Relaxed crystal structures

EuGa2Te4 (Cccm), relaxed in r2SCAN:
{"group": "Cccm", "cell": {"a": 6.772, "b": 11.632, "c": 11.683}, "sites": [["Eu", "4a", 0, 0, 0.25], ["Ga", "8l", 0.0016, 0.2601, 0], ["Te", "8k", 0.25, 0.25, 0.1744], ["Te", "8l", 0.2336, 0.9237, 0]]}

CaIn2Te4 (Cccm), relaxed in r2SCAN:
{"group": "Cccm", "cell": {"a": 7.214, "b": 11.616, "c": 11.656}, "sites": [["Ca", "4a", 0, 0, 0.25], ["In", "8l", 0.003, 0.2706, 0], ["Te", "8k", 0.25, 0.25, 0.1862], ["Te", "8l", 0.219, 0.9341, 0]]}

RaIn2Te4 (Cccm), relaxed in r2SCAN:
{"group": "Cccm", "cell": {"a": 7.238, "b": 12.491, "c": 12.588}, "sites": [["Ra", "4a", 0, 0, 0.25], ["In", "8l", 0.0014, 0.2604, 0], ["Te", "8k", 0.25, 0.25, 0.1725], ["Te", "8l", 0.2342, 0.9224, 0]]}

RaTe (Fm-3m), no spin, relaxed in r2SCAN:
{"group": "Fm-3m", "cell": {"a": 7.265}, "sites": [["Ra", "4a", 0, 0, 0], ["Te", "4b", 0.5, 0.5, 0.5]]}

Tl2SrTe4 (Cccm), relaxed in r2SCAN:
{"group": "Cccm", "cell": {"a": 7.317, "b": 11.853, "c": 12.055}, "sites": [["Sr", "4a", 0, 0, 0.25], ["Tl", "8l", 0.0045, 0.2767, 0], ["Te", "8k", 0.25, 0.25, 0.1875], ["Te", "8l", 0.2116, 0.9361, 0]]}

SrIn2Po4 (Cccm), relaxed in r2SCAN:
{"group": "Cccm", "cell": {"a": 7.348, "b": 12.2, "c": 12.269}, "sites": [["Sr", "4a", 0, 0, 0.25], ["In", "8l", 0.0022, 0.263, 0], ["Po", "8k", 0.25, 0.25, 0.1855], ["Po", "8l", 0.2288, 0.9344, 0]]}

K4Au2Te (Cmmm), relaxed in r2SCAN:
{"group": "Cmmm", "cell": {"a": 7.904, "b": 11.592, "c": 5.78}, "sites": [["K", "4e", 0.25, 0.25, 0], ["K", "4h", 0.2353, 0, 0.5], ["Au", "4j", 0, 0.274, 0.5], ["Te", "2a", 0, 0, 0]]}
